Relaxed structures: P41212 SiO2(100) on I-42d CuInSe2(110)

3 cells of SiO2(100) on 2 of CuInSe2(110), with [011] along [1-10]; the film is strained by −2.4% and −4.4% in the plane and +0.4% along its normal. The learned potential PET-MAD placed the film on the substrate, for up to three pairs of terminations. DFT then relaxed up to 6 Å on each side of the interface, with the rest of the substrate held and the rest of the film rigid, and the same atoms of each slab alone.

The interface (22 Cu, 22 In, 96 O, 44 Se and 48 Si atoms), relaxed in r2SCAN+rVV10:
232
Lattice="4.7131 6.689 0 -9.4933 6.689 0 0 0 56" pbc="T T F"
Se -6.941 7.616 7.614
Se 0.162 7.616 7.614
Se -2.388 4.078 7.781
Se -4.778 10.767 7.781
In -9.012 6.515 8.485
In -1.908 6.515 8.485
Cu -6.826 9.763 8.502
Cu 0.277 9.763 8.502
Cu -6.184 6.815 9.723
Cu 0.919 6.815 9.723
Se -5.91 4.343 9.826
Se 1.193 4.343 9.826
In -1.187 3.265 9.928
In -3.577 9.954 9.928
Se -3.761 7.378 10.058
Se 3.342 7.378 10.058
Se -7.209 7.451 11.827
Se -0.106 7.451 11.827
Cu -2.399 6.683 11.934
Cu 4.705 6.683 11.934
In -4.744 3.377 11.95
In 2.359 3.377 11.95
Se -2.302 4.273 12.084
Se -4.692 10.962 12.084
Se -1.115 0.937 13.875
Se -3.506 7.626 13.875
Cu -1.195 3.345 13.998
In -5.942 6.689 13.998
In 1.161 6.689 13.998
Cu -3.585 10.034 13.998
Se 1.099 4.08 14.122
Se -1.291 10.769 14.122
Se -2.453 4.08 15.92
Se -4.843 10.769 15.92
In 0 0 16.044
Cu -4.747 3.344 16.044
Cu 2.357 3.344 16.044
In -2.39 6.689 16.044
Se -7.057 7.626 16.168
Se 0.046 7.626 16.168
Se -5.862 4.282 17.966
Se 1.241 4.282 17.966
In -1.195 3.345 18.09
Cu -5.942 6.689 18.09
Cu 1.161 6.689 18.09
In -3.585 10.034 18.09
Se -3.648 7.424 18.213
Se 3.455 7.424 18.213
Se -7.199 7.424 20.012
Se -0.096 7.424 20.012
Cu 0 0 20.135
In -4.747 3.344 20.135
In 2.357 3.344 20.135
Cu -2.39 6.689 20.135
Se -2.31 4.282 20.259
Se -4.701 10.971 20.259
Se -1.115 0.937 22.058
Se -3.506 7.626 22.058
Cu -1.195 3.345 22.181
In -5.942 6.689 22.181
In 1.161 6.689 22.181
Cu -3.585 10.034 22.181
Se 1.099 4.08 22.305
Se -1.291 10.769 22.305
Se -4.897 10.798 24.015
Se -2.439 4.095 24.132
Cu -4.696 3.309 24.179
Cu 2.328 3.325 24.246
In -9.467 6.714 24.226
In -2.43 6.683 24.237
Se 0.012 7.602 24.341
Se -7.007 7.609 24.399
Se -5.917 4.213 26.047
Se 1.239 4.178 26.21
Cu 1.143 6.547 26.186
Se 3.298 7.572 26.227
In -3.716 10.145 26.244
Cu -5.825 6.59 26.291
In -1.237 3.502 26.421
Se -3.616 7.505 26.455
Cu -4.723 13.134 27.553
In -4.787 3.382 28.185
Cu -2.15 6.684 28.162
Se -7.304 7.173 28.204
Se 0.259 7.373 28.244
Se -4.904 10.966 28.28
In 2.082 3.183 28.554
Se -2.441 4.395 28.575
O 0.159 3.22 29.403
O -1.635 1.268 29.879
O -1.1 10.161 29.943
Si 1.589 7.487 30.248
Si -2.995 7.272 30.313
O -4 8.532 30.36
O -6.462 9.858 30.373
Si -0.413 2.217 30.505
Si -7.539 6.898 30.499
O 0.747 1.171 30.923
O -1.542 7.657 30.867
O 0.84 8.689 31.002
Si -5.477 8.831 31.05
O -3.534 5.996 31.128
O 1.512 6.107 31.077
O -6.121 7.338 31.101
Si -0.745 9.073 31.052
O -3.201 12.196 31.229
O -0.95 2.818 31.919
Si 1.188 5.601 32.606
O -5.268 9.354 32.569
O -1.05 9.464 32.565
Si -3.666 5.622 32.708
O -0.381 5.249 32.752
Si -3.651 12.244 32.799
O -5.233 12.011 32.934
O 1.977 4.229 32.971
O -2.798 4.304 33.035
O -5.221 5.332 33.007
Si -1.226 3.902 33.087
Si -5.962 10.615 33.316
Si -1.333 10.73 33.493
O -2.909 11.012 33.523
O 1.573 6.82 33.598
O -7.93 6.903 33.58
O -3.163 6.875 33.587
O -0.895 3.411 34.6
O -5.759 10.265 34.877
O -0.873 10.337 34.964
Si -7.628 7.265 35.13
Si -2.892 7.265 35.13
Si 1.843 7.265 35.13
O -1.315 0.937 35.333
O -6.073 7.626 35.333
O -1.337 7.626 35.333
O 1.051 1.915 35.515
O -3.707 8.604 35.515
O 1.029 8.604 35.515
Si -0.505 2.28 35.71
Si -5.263 8.969 35.71
Si -0.527 8.969 35.71
O -8.023 6.024 36.079
O -3.288 6.024 36.079
O 1.448 6.024 36.079
O -0.77 2.688 37.245
O -5.528 9.377 37.245
O -0.792 9.377 37.245
Si -3.544 5.627 37.618
Si 1.192 5.627 37.618
Si -3.566 12.316 37.618
O -5.099 5.267 37.82
O -0.364 5.267 37.82
O -5.122 11.956 37.82
O -2.728 4.289 38.002
O 2.007 4.289 38.002
O -2.751 10.978 38.002
Si -1.173 3.923 38.197
Si -5.931 10.612 38.197
Si -1.195 10.612 38.197
O -7.885 6.87 38.565
O -3.15 6.87 38.565
O 1.586 6.87 38.565
O -0.907 3.516 39.731
O -5.664 10.205 39.731
O -0.929 10.205 39.731
Si -7.628 7.265 40.104
Si -2.892 7.265 40.104
Si 1.843 7.265 40.104
O -1.315 0.937 40.306
O -6.073 7.626 40.306
O -1.337 7.626 40.306
O 1.051 1.915 40.488
O -3.707 8.604 40.488
O 1.029 8.604 40.488
Si -0.505 2.28 40.683
Si -5.263 8.969 40.683
Si -0.527 8.969 40.683
O -8.023 6.024 41.052
O -3.288 6.024 41.052
O 1.448 6.024 41.052
O -0.77 2.688 42.218
O -5.528 9.377 42.218
O -0.792 9.377 42.218
Si -3.544 5.627 42.591
Si 1.192 5.627 42.591
Si -3.566 12.316 42.591
O -5.099 5.267 42.793
O -0.364 5.267 42.793
O -5.122 11.956 42.793
O -2.728 4.289 42.975
O 2.007 4.289 42.975
O -2.751 10.978 42.975
Si -1.173 3.923 43.17
Si -5.931 10.612 43.17
Si -1.195 10.612 43.17
O -7.885 6.87 43.538
O -3.15 6.87 43.538
O 1.586 6.87 43.538
O -0.896 3.503 44.707
O -5.654 10.192 44.707
O -0.918 10.192 44.707
Si -7.612 7.217 45.091
Si -2.877 7.217 45.091
Si 1.859 7.217 45.091
O -6.046 7.586 45.273
O -1.31 7.586 45.273
O 3.425 7.586 45.273
O 1.082 1.897 45.469
O -3.675 8.585 45.469
O 1.06 8.585 45.469
Si -0.475 2.235 45.623
Si -5.233 8.924 45.623
Si -0.498 8.924 45.623
O -8.007 5.937 45.983
O -3.271 5.937 45.983
O 1.464 5.937 45.983
O -0.847 2.769 47.134
O -5.604 9.458 47.134
O -0.869 9.458 47.134
Si -1.366 4.178 47.589
Si -8.311 5.938 47.63
Si -3.575 5.938 47.63
Si 1.16 5.938 47.63
Si -6.124 10.867 47.589
Si -1.389 10.867 47.589
O -5.158 5.405 47.72
O -0.423 5.405 47.72
O -5.181 12.095 47.72
O -2.848 4.427 48.015
O 1.888 4.427 48.015
O -2.87 11.116 48.015
O -7.953 7.215 48.377
O -3.217 7.215 48.377
O 1.518 7.215 48.377

The strained slab of P41212 SiO2(100) alone (96 O and 48 Si atoms), relaxed in r2SCAN+rVV10:
144
Lattice="4.7131 6.689 0 -9.4933 6.689 0 0 0 32" pbc="T T F"
O -5.528 3.917 6.878
O -0.832 3.893 6.868
O -5.653 10.578 6.876
O -1.205 1.097 7.168
O -5.967 7.782 7.176
O -1.239 7.81 7.16
O 1.099 2.049 7.479
Si -2.723 7.536 7.545
O 1.08 8.734 7.476
O -3.669 8.76 7.455
Si -0.476 2.596 7.578
Si -7.454 7.511 7.554
Si 2.024 7.509 7.551
Si -5.25 9.289 7.577
Si -0.489 9.295 7.578
O -7.962 6.103 8.021
O -3.226 6.129 8.021
O 1.515 6.103 8.023
O -0.779 2.581 9.223
O -5.526 9.269 9.227
O -0.798 9.273 9.222
Si -3.581 5.585 9.528
Si 1.157 5.575 9.535
Si -3.602 12.266 9.536
O -0.399 5.245 9.707
O -5.136 5.25 9.707
O -5.159 11.935 9.708
O -2.764 4.247 9.878
O 1.972 4.238 9.889
O -2.785 10.93 9.889
Si -1.199 3.879 10.08
Si -5.954 10.566 10.082
Si -1.217 10.57 10.082
O -7.895 6.849 10.449
O -3.16 6.85 10.45
O 1.576 6.846 10.45
O -0.939 3.539 11.642
O -5.692 10.23 11.644
O -0.955 10.23 11.642
Si -7.636 7.272 11.988
Si -2.9 7.272 11.988
Si 1.835 7.272 11.988
O -1.323 0.945 12.19
O -6.08 7.634 12.19
O -1.345 7.634 12.19
O 1.044 1.922 12.372
O -3.714 8.611 12.372
O 1.021 8.611 12.372
Si -0.513 2.288 12.568
Si -5.271 8.977 12.568
Si -0.535 8.977 12.568
O -8.031 6.032 12.936
O -3.295 6.032 12.936
O 1.44 6.032 12.936
O -0.778 2.695 14.102
O -5.535 9.384 14.102
O -0.8 9.384 14.102
Si -3.551 5.635 14.475
Si 1.184 5.635 14.475
Si -3.574 12.324 14.475
O -5.107 5.274 14.678
O -0.371 5.274 14.678
O -5.129 11.963 14.678
O -2.736 4.296 14.859
O 2 4.296 14.859
O -2.758 10.985 14.859
Si -1.181 3.93 15.054
Si -5.939 10.619 15.054
Si -1.203 10.619 15.054
O -7.893 6.877 15.422
O -3.157 6.877 15.422
O 1.578 6.877 15.422
O -0.914 3.523 16.589
O -5.672 10.213 16.589
O -0.937 10.213 16.589
Si -7.636 7.272 16.961
Si -2.9 7.272 16.961
Si 1.835 7.272 16.961
O -1.323 0.945 17.163
O -6.08 7.634 17.163
O -1.345 7.634 17.163
O 1.044 1.922 17.346
O -3.714 8.611 17.346
O 1.021 8.611 17.346
Si -0.513 2.288 17.541
Si -5.271 8.977 17.541
Si -0.535 8.977 17.541
O -8.031 6.032 17.91
O -3.295 6.032 17.91
O 1.44 6.032 17.91
O -0.778 2.695 19.075
O -5.535 9.384 19.075
O -0.8 9.384 19.075
Si -3.551 5.635 19.448
Si 1.184 5.635 19.448
Si -3.574 12.324 19.448
O -5.107 5.274 19.651
O -0.371 5.274 19.651
O -5.129 11.963 19.651
O -2.736 4.296 19.832
O 2 4.296 19.832
O -2.758 10.985 19.832
Si -1.181 3.93 20.028
Si -5.939 10.619 20.028
Si -1.203 10.619 20.028
O -7.893 6.877 20.395
O -3.157 6.877 20.395
O 1.578 6.877 20.395
O -0.904 3.51 21.564
O -5.662 10.199 21.564
O -0.926 10.199 21.564
Si -7.62 7.225 21.948
Si -2.885 7.225 21.948
Si 1.851 7.225 21.948
O -6.054 7.593 22.13
O -1.318 7.593 22.13
O 3.417 7.593 22.13
O 1.075 1.904 22.326
O -3.683 8.593 22.326
O 1.052 8.593 22.326
Si -0.483 2.242 22.48
Si -5.241 8.931 22.48
Si -0.505 8.931 22.48
O -8.015 5.945 22.841
O -3.279 5.945 22.841
O 1.456 5.945 22.841
O -0.854 2.776 23.991
O -5.612 9.465 23.991
O -0.877 9.465 23.991
Si -1.374 4.186 24.447
Si -6.132 10.875 24.447
Si -1.397 10.875 24.447
Si -8.318 5.946 24.488
Si -3.583 5.946 24.488
Si 1.153 5.946 24.488
O -5.166 5.413 24.577
O -0.43 5.413 24.577
O -5.188 12.102 24.577
O -2.855 4.434 24.872
O 1.88 4.434 24.872
O -2.878 11.123 24.872
O -7.96 7.222 25.234
O -3.225 7.222 25.234
O 1.511 7.222 25.234

The interface (22 Cu, 22 In, 96 O, 44 Se and 48 Si atoms), relaxed in r2SCAN+rVV10:
232
Lattice="4.7131 6.689 0 -9.4933 6.689 0 0 0 56" pbc="T T F"
Se -6.941 7.616 6.827
Se 0.162 7.616 6.827
Se -2.388 4.078 6.994
Se -4.778 10.767 6.994
In -9.012 6.515 7.698
In -1.908 6.515 7.698
Cu -6.826 9.763 7.715
Cu 0.277 9.763 7.715
Cu -6.184 6.815 8.936
Cu 0.919 6.815 8.936
Se -5.91 4.343 9.039
Se 1.193 4.343 9.039
In -1.187 3.265 9.141
In -3.577 9.954 9.141
Se -3.761 7.378 9.271
Se 3.342 7.378 9.271
Se -7.209 7.451 11.04
Se -0.106 7.451 11.04
Cu -2.399 6.683 11.146
Cu 4.705 6.683 11.146
In -4.744 3.377 11.163
In 2.359 3.377 11.163
Se -2.302 4.273 11.297
Se -4.692 10.962 11.297
Se -1.115 0.937 13.088
Se -3.506 7.626 13.088
Cu -1.195 3.345 13.211
In -5.942 6.689 13.211
In 1.161 6.689 13.211
Cu -3.585 10.034 13.211
Se 1.099 4.08 13.335
Se -1.291 10.769 13.335
Se -2.453 4.08 15.133
Se -4.843 10.769 15.133
In 0 0 15.257
Cu -4.747 3.344 15.257
Cu 2.357 3.344 15.257
In -2.39 6.689 15.257
Se -7.057 7.626 15.38
Se 0.046 7.626 15.38
Se -5.862 4.282 17.179
Se 1.241 4.282 17.179
In -1.195 3.345 17.302
Cu -5.942 6.689 17.302
Cu 1.161 6.689 17.302
In -3.585 10.034 17.302
Se -3.648 7.424 17.426
Se 3.455 7.424 17.426
Se -7.199 7.424 19.225
Se -0.096 7.424 19.225
Cu 0 0 19.348
In -4.747 3.344 19.348
In 2.357 3.344 19.348
Cu -2.39 6.689 19.348
Se -2.31 4.282 19.472
Se -4.701 10.971 19.472
Se -1.115 0.937 21.27
Se -3.506 7.626 21.27
Cu -1.195 3.345 21.394
In -5.942 6.689 21.394
In 1.161 6.689 21.394
Cu -3.585 10.034 21.394
Se 1.099 4.08 21.517
Se -1.291 10.769 21.517
Cu -4.615 3.352 23.333
Se -4.894 10.769 23.297
Se -2.365 4.099 23.38
In -9.419 6.677 23.375
In -2.351 6.695 23.38
Cu 2.296 3.312 23.506
Se -7.018 7.592 23.6
Se 0.069 7.629 23.609
Cu 1.346 6.236 25.027
Se -5.934 4.478 25.093
Se 3.367 7.387 25.446
Se -3.684 7.619 25.404
In -1.185 3.281 25.596
Se 1.29 4.004 25.629
In -3.694 10.271 25.594
Cu -5.54 6.343 26.446
Cu -2.342 6.761 26.955
In -0.327 9.871 27.063
Cu -0.038 0.07 27.305
Se -4.787 11.217 27.665
Se -2.549 3.757 27.887
In -7.063 9.9 28.023
O -1.229 5.876 28.079
O -2.09 9.781 28.097
O 0.519 1.626 28.283
Se -5.41 7.641 28.377
Se 1.261 8.136 28.353
Si -2.204 10.367 29.588
O -7.143 5.272 29.696
Si -0.972 5.99 29.652
Si 0.453 1.576 29.88
O 0.583 5.619 29.99
Si -6.493 6.678 30.132
Si 1.374 4.208 30.191
O -1.166 7.529 30.156
O -0.686 10.11 30.224
Si -0.025 8.646 30.282
O 0.224 3.082 30.457
O -7.628 7.745 30.522
O -3.319 9.627 30.498
O -0.662 0.634 30.598
O -1.97 5.093 30.554
O 2.252 4.348 31.543
O -5.606 6.432 31.456
O 0.757 8.471 31.648
Si -3.661 9.236 32.023
Si -2.127 4.74 32.118
Si 4.157 6.949 32.176
O -3.436 7.657 32.282
O -1.853 3.17 32.369
O -5.223 9.523 32.377
O -4.982 12.082 32.374
O -3.646 5.064 32.569
Si -4.472 6.453 32.596
Si -6.053 10.889 32.612
O 2.703 7.231 32.82
Si 1.909 8.623 32.755
O 0.514 1.163 32.976
O -1.079 5.617 32.977
O -2.68 10.086 32.98
O 2.869 4.314 34.119
O -5.065 6.632 34.086
O 1.303 8.894 34.205
Si 0.768 1.567 34.514
Si -0.826 6.026 34.514
Si -2.419 10.486 34.514
O 0.585 3.153 34.716
O -7.315 5.383 34.716
O -1.009 7.612 34.716
O 0.709 5.71 34.898
O -7.191 7.94 34.898
O -0.884 10.169 34.898
Si 1.577 4.368 35.094
Si -6.323 6.597 35.094
Si -0.016 8.827 35.094
O -0.268 0.777 35.462
O -1.861 5.237 35.462
O -3.455 9.696 35.462
O 2.05 4.255 36.628
O -5.85 6.485 36.628
O 0.456 8.714 36.628
Si -0.555 0.403 37.001
Si -2.149 4.862 37.001
Si -3.742 9.321 37.001
O -1.965 3.276 37.203
O -3.558 7.735 37.203
O -5.152 12.194 37.203
O -3.683 5.179 37.385
O 2.623 7.409 37.385
O -5.277 9.639 37.385
Si -4.551 6.521 37.58
Si 1.755 8.75 37.58
Si -6.145 10.98 37.58
O 0.482 1.192 37.948
O -1.112 5.651 37.948
O -2.705 10.11 37.948
O 2.876 4.405 39.115
O -5.024 6.635 39.115
O 1.282 8.864 39.115
Si 0.768 1.567 39.487
Si -0.826 6.026 39.487
Si -2.419 10.486 39.487
O 0.585 3.153 39.689
O -7.315 5.383 39.689
O -1.009 7.612 39.689
O 0.709 5.71 39.871
O -7.191 7.94 39.871
O -0.884 10.169 39.871
Si 1.577 4.368 40.067
Si -6.323 6.597 40.067
Si -0.016 8.827 40.067
O -0.268 0.777 40.435
O -1.861 5.237 40.435
O -3.455 9.696 40.435
O 2.05 4.255 41.601
O -5.85 6.485 41.601
O 0.456 8.714 41.601
Si -0.555 0.403 41.974
Si -2.149 4.862 41.974
Si -3.742 9.321 41.974
O -1.965 3.276 42.177
O -3.558 7.735 42.177
O -5.152 12.194 42.177
O -3.683 5.179 42.358
O 2.623 7.409 42.358
O -5.277 9.639 42.358
Si -4.551 6.521 42.553
Si 1.755 8.75 42.553
Si -6.145 10.98 42.553
O 0.482 1.192 42.921
O -1.112 5.651 42.921
O -2.705 10.11 42.921
O 2.9 4.438 44.103
O -4.999 6.667 44.103
O 1.307 8.897 44.103
Si 0.826 1.657 44.409
Si -0.767 6.116 44.409
Si -2.361 10.575 44.409
O 0.57 3.229 44.577
O -7.33 5.459 44.577
O -1.023 7.689 44.577
O 0.762 5.799 44.781
O -7.138 8.028 44.781
O -0.831 10.258 44.781
Si 1.576 4.417 45.038
Si -6.324 6.647 45.038
Si -0.017 8.877 45.038
O -0.16 0.873 45.449
O -1.754 5.332 45.449
O -3.347 9.791 45.449
O 1.966 4.287 46.573
Si -2.529 4.558 46.563
O -5.934 6.517 46.573
Si 3.777 6.788 46.563
O 0.373 8.746 46.573
Si -4.123 9.018 46.563
O -2.015 3.155 46.996
O -3.609 7.615 46.996
O -5.202 12.074 46.996
O -3.859 5.098 47.127
O 2.448 7.328 47.127
O -5.452 9.558 47.127
Si -4.707 6.447 47.689
Si 1.599 8.677 47.689
Si -6.301 10.907 47.689
O 2.934 4.326 49.174
O -4.966 6.555 49.174
O 1.34 8.785 49.174

The strained slab of P41212 SiO2(100) alone (96 O and 48 Si atoms), relaxed in r2SCAN+rVV10:
144
Lattice="4.7131 6.689 0 -9.4933 6.689 0 0 0 34.56" pbc="T T F"
O 0.621 0.974 6.734
O -1.015 5.49 6.72
O -2.566 9.939 6.726
Si 0.63 1.474 8.154
Si -0.983 5.946 8.153
Si -2.556 10.405 8.157
O 0.469 3.111 8.54
O -7.432 5.346 8.557
O -1.142 7.573 8.572
O 0.541 5.755 9
O -7.346 7.991 9.017
O -1.042 10.219 9.021
Si 1.124 4.332 9.211
Si -6.765 6.566 9.218
Si -0.467 8.793 9.225
O -0.386 0.8 9.288
O -1.986 5.252 9.288
O -3.574 9.721 9.285
O 2.228 4.176 10.313
O -5.662 6.399 10.319
O 0.644 8.627 10.318
Si -2.13 4.834 10.803
Si 4.178 7.064 10.801
Si -3.725 9.296 10.798
O -1.876 3.241 11.021
O -3.47 7.704 11.019
O -5.065 12.16 11.014
O -3.638 5.106 11.343
O 2.67 7.333 11.341
O -5.236 9.564 11.332
Si -2.857 2.024 11.4
Si -4.449 6.486 11.4
Si -6.049 10.944 11.394
O 0.522 1.179 11.734
O -1.071 5.641 11.733
O -2.67 10.101 11.734
O 2.857 4.439 12.877
O -5.039 6.672 12.882
O 1.266 8.898 12.881
Si 0.766 1.594 13.268
Si -0.827 6.053 13.268
Si -2.42 10.512 13.268
O 0.583 3.18 13.47
O -7.317 5.409 13.47
O -1.01 7.639 13.47
O 0.708 5.737 13.652
O -7.192 7.967 13.652
O -0.886 10.196 13.652
Si 1.576 4.395 13.848
Si -6.324 6.624 13.848
Si -0.018 8.854 13.848
O -0.269 0.804 14.216
O -1.863 5.264 14.216
O -3.456 9.723 14.216
O 2.048 4.282 15.382
O -5.851 6.512 15.382
O 0.455 8.741 15.382
Si -0.557 0.429 15.755
Si -2.15 4.889 15.755
Si -3.744 9.348 15.755
O -1.966 3.303 15.958
O -3.559 7.762 15.958
O -5.153 12.221 15.958
O -3.685 5.206 16.139
O 2.622 7.436 16.139
O -5.278 9.666 16.139
Si -2.959 2.088 16.334
Si -4.553 6.548 16.334
Si -6.146 11.007 16.334
O 0.48 1.219 16.702
O -1.113 5.678 16.702
O -2.706 10.137 16.702
O 2.874 4.432 17.869
O -5.026 6.662 17.869
O 1.281 8.891 17.869
Si 0.766 1.594 18.241
Si -0.827 6.053 18.241
Si -2.42 10.512 18.241
O 0.583 3.18 18.443
O -7.317 5.409 18.443
O -1.01 7.639 18.443
O 0.708 5.737 18.625
O -7.192 7.967 18.625
O -0.886 10.196 18.625
Si 1.576 4.395 18.821
Si -6.324 6.624 18.821
Si -0.018 8.854 18.821
O -0.269 0.804 19.189
O -1.863 5.264 19.189
O -3.456 9.723 19.189
O 2.048 4.282 20.355
O -5.851 6.512 20.355
O 0.455 8.741 20.355
Si -0.557 0.429 20.728
Si -2.15 4.889 20.728
Si -3.744 9.348 20.728
O -1.966 3.303 20.931
O -3.559 7.762 20.931
O -5.153 12.221 20.931
O -3.685 5.206 21.112
O 2.622 7.436 21.112
O -5.278 9.666 21.112
Si -2.959 2.088 21.308
Si -4.553 6.548 21.308
Si -6.146 11.007 21.308
O 0.48 1.219 21.675
O -1.113 5.678 21.675
O -2.706 10.137 21.675
O 2.899 4.465 22.857
O -5.001 6.694 22.857
O 1.306 8.924 22.857
Si 0.825 1.684 23.163
Si -0.769 6.143 23.163
Si -2.362 10.602 23.163
O 0.569 3.256 23.331
O -7.331 5.486 23.331
O -1.025 7.716 23.331
O 0.761 5.826 23.535
O -7.139 8.056 23.535
O -0.833 10.285 23.535
Si 1.575 4.444 23.792
Si -6.325 6.674 23.792
Si -0.019 8.904 23.792
O -0.162 0.9 24.203
O -1.755 5.359 24.203
O -3.349 9.818 24.203
O 1.965 4.314 25.327
Si -2.531 4.585 25.317
O -5.935 6.544 25.327
Si 3.776 6.815 25.317
O 0.371 8.774 25.327
Si -4.124 9.045 25.317
O -2.017 3.182 25.75
O -3.61 7.642 25.75
O -5.203 12.101 25.75
O -3.86 5.125 25.881
O 2.446 7.355 25.881
O -5.454 9.585 25.881
Si -4.709 6.474 26.444
Si 1.598 8.704 26.444
Si -6.302 10.934 26.444
O 2.932 4.353 27.928
O -4.968 6.582 27.928
O 1.339 8.812 27.928
